Relaxed structures: ZrCu2Si2

Films of ZrCu2Si2 with (100) faces were cut to different thicknesses. Each has the bulk's composition, and bare surfaces. Indices refer to the conventional cell of the ordered crystal (I4/mmm). The in-plane lattice was held at the bulk's, and all atoms relaxed.

ZrCu2Si2 (I4/mmm), relaxed in PBEsol:
{"group": "I4/mmm", "cell": {"a": 3.722, "c": 10.133}, "sites": [["Cu", "4d", 0, 0.5, 0.25], ["Si", "4e", 0, 0, 0.3877], ["Zr", "2a", 0, 0, 0]]}

The (100) surface of ZrCu2Si2 (I4/mmm), 5.6 Å film, relaxed in r2SCAN:
15
Lattice="10.1488 0 0 0 3.7472 0 0 0 16.7225" pbc="T T F"
Si 1.15 1.874 6.35
Si 8.999 1.874 6.35
Cu 2.471 0 6.548
Cu 7.677 0 6.548
Zr 5.074 1.874 6.821
Zr 0 0 8.361
Si 3.883 0 8.361
Si 6.266 0 8.361
Cu 2.408 1.874 8.361
Cu 7.741 1.874 8.361
Zr 5.074 1.874 9.902
Cu 2.471 0 10.174
Cu 7.677 0 10.174
Si 1.15 1.874 10.373
Si 8.999 1.874 10.373

The (100) surface of ZrCu2Si2 (I4/mmm), 5.6 Å film, relaxed in PBEsol:
15
Lattice="10.1328 0 0 0 3.7225 0 0 0 16.7225" pbc="T T F"
Si 1.151 1.861 6.36
Si 8.982 1.861 6.36
Cu 2.484 0 6.541
Cu 7.649 0 6.541
Zr 5.066 1.861 6.819
Zr 0 0 8.361
Si 3.879 0 8.361
Si 6.254 0 8.361
Cu 2.404 1.861 8.361
Cu 7.728 1.861 8.361
Zr 5.066 1.861 9.903
Cu 2.484 0 10.181
Cu 7.649 0 10.181
Si 1.151 1.861 10.363
Si 8.982 1.861 10.363

The (100) surface of ZrCu2Si2 (I4/mmm), 7.4 Å film, relaxed in r2SCAN:
20
Lattice="10.1488 0 0 0 3.7472 0 0 0 18.5837" pbc="T T F"
Si 1.163 1.874 6.311
Si 8.986 1.874 6.311
Cu 2.473 0 6.541
Cu 7.675 0 6.541
Zr 5.074 1.874 6.728
Si 3.921 0 8.337
Si 6.227 0 8.337
Cu 2.466 1.874 8.34
Cu 7.683 1.874 8.34
Zr 0 0 8.403
Cu 2.608 0 10.244
Cu 7.541 0 10.244
Si 1.153 1.874 10.246
Zr 5.074 1.874 10.181
Si 8.996 1.874 10.246
Zr 0 0 11.855
Cu 2.601 1.874 12.042
Cu 7.548 1.874 12.042
Si 3.912 0 12.272
Si 6.237 0 12.272

The (100) surface of ZrCu2Si2 (I4/mmm), 7.4 Å film, relaxed in PBEsol:
20
Lattice="10.1328 0 0 0 3.7225 0 0 0 18.5837" pbc="T T F"
Si 1.164 1.861 6.327
Si 8.969 1.861 6.327
Cu 2.488 0 6.542
Cu 7.645 0 6.542
Zr 5.066 1.861 6.743
Si 3.917 0 8.349
Si 6.216 0 8.349
Cu 2.464 1.861 8.341
Cu 7.669 1.861 8.341
Zr 0 0 8.405
Cu 2.602 0 10.242
Cu 7.53 0 10.242
Si 1.15 1.861 10.235
Zr 5.066 1.861 10.179
Si 8.983 1.861 10.235
Zr 0 0 11.841
Cu 2.578 1.861 12.041
Cu 7.555 1.861 12.041
Si 3.902 0 12.257
Si 6.23 0 12.257

The (100) surface of ZrCu2Si2 (I4/mmm), 9.3 Å film, relaxed in r2SCAN:
25
Lattice="10.1488 0 0 0 3.7472 0 0 0 20.4449" pbc="T T F"
Si 1.167 1.874 6.319
Si 8.982 1.874 6.319
Cu 2.487 0 6.513
Cu 7.662 0 6.513
Zr 5.074 1.874 6.743
Si 3.918 0 8.32
Si 6.231 0 8.32
Cu 2.481 1.874 8.344
Cu 7.668 1.874 8.344
Zr 0 0 8.355
Cu 2.564 0 10.222
Cu 7.585 0 10.222
Si 1.135 1.874 10.222
Zr 5.074 1.874 10.222
Si 9.014 1.874 10.222
Zr 0 0 12.09
Si 3.918 0 12.125
Si 6.231 0 12.125
Cu 2.481 1.874 12.1
Cu 7.668 1.874 12.1
Zr 5.074 1.874 13.702
Cu 2.487 0 13.932
Cu 7.662 0 13.932
Si 1.167 1.874 14.126
Si 8.982 1.874 14.126

The (100) surface of ZrCu2Si2 (I4/mmm), 9.3 Å film, relaxed in PBEsol:
25
Lattice="10.1328 0 0 0 3.7225 0 0 0 20.4449" pbc="T T F"
Si 1.168 1.861 6.34
Si 8.965 1.861 6.34
Cu 2.5 0 6.52
Cu 7.633 0 6.52
Zr 5.066 1.861 6.763
Si 3.913 0 8.337
Si 6.22 0 8.337
Zr 0 0 8.373
Cu 2.477 1.861 8.352
Cu 7.656 1.861 8.352
Cu 2.556 0 10.222
Cu 7.576 0 10.222
Si 1.133 1.861 10.222
Zr 5.066 1.861 10.222
Si 9 1.861 10.222
Zr 0 0 12.072
Si 3.913 0 12.108
Si 6.22 0 12.108
Cu 2.477 1.861 12.093
Cu 7.656 1.861 12.093
Zr 5.066 1.861 13.682
Cu 2.5 0 13.925
Cu 7.633 0 13.925
Si 1.168 1.861 14.105
Si 8.965 1.861 14.105

The (100) surface of ZrCu2Si2 (I4/mmm), 11.2 Å film, relaxed in r2SCAN:
30
Lattice="10.1488 0 0 0 3.7472 0 0 0 22.3061" pbc="T T F"
Si 1.163 1.874 6.308
Si 8.986 1.874 6.308
Cu 2.485 0 6.509
Cu 7.664 0 6.509
Zr 5.074 1.874 6.736
Si 3.919 0 8.318
Si 6.229 0 8.318
Cu 2.485 1.874 8.325
Cu 7.664 1.874 8.325
Zr 0 0 8.391
Cu 2.556 0 10.223
Cu 7.593 0 10.223
Si 1.141 1.874 10.202
Zr 5.074 1.874 10.213
Si 9.008 1.874 10.202
Zr 0 0 12.093
Si 3.934 0 12.104
Si 6.215 0 12.104
Cu 2.519 1.874 12.083
Cu 7.63 1.874 12.083
Zr 5.074 1.874 13.915
Cu 2.59 0 13.981
Cu 7.559 0 13.981
Si 1.155 1.874 13.988
Si 8.994 1.874 13.988
Zr 0 0 15.57
Cu 2.589 1.874 15.798
Cu 7.56 1.874 15.798
Si 3.912 0 15.998
Si 6.237 0 15.998

The (100) surface of ZrCu2Si2 (I4/mmm), 11.2 Å film, relaxed in PBEsol:
30
Lattice="10.1328 0 0 0 3.7225 0 0 0 22.3061" pbc="T T F"
Si 1.165 1.861 6.333
Si 8.968 1.861 6.333
Cu 2.502 0 6.52
Cu 7.631 0 6.52
Zr 5.066 1.861 6.761
Si 3.914 0 8.34
Si 6.219 0 8.34
Cu 2.48 1.861 8.339
Cu 7.653 1.861 8.339
Zr 0 0 8.409
Cu 2.55 0 10.228
Cu 7.583 0 10.228
Si 1.137 1.861 10.208
Zr 5.066 1.861 10.223
Si 8.996 1.861 10.208
Zr 0 0 12.083
Si 3.929 0 12.098
Si 6.204 0 12.098
Cu 2.517 1.861 12.078
Cu 7.616 1.861 12.078
Zr 5.066 1.861 13.897
Cu 2.587 0 13.967
Cu 7.546 0 13.967
Si 1.153 1.861 13.966
Si 8.98 1.861 13.966
Zr 0 0 15.545
Cu 2.565 1.861 15.787
Cu 7.568 1.861 15.787
Si 3.901 0 15.973
Si 6.231 0 15.973
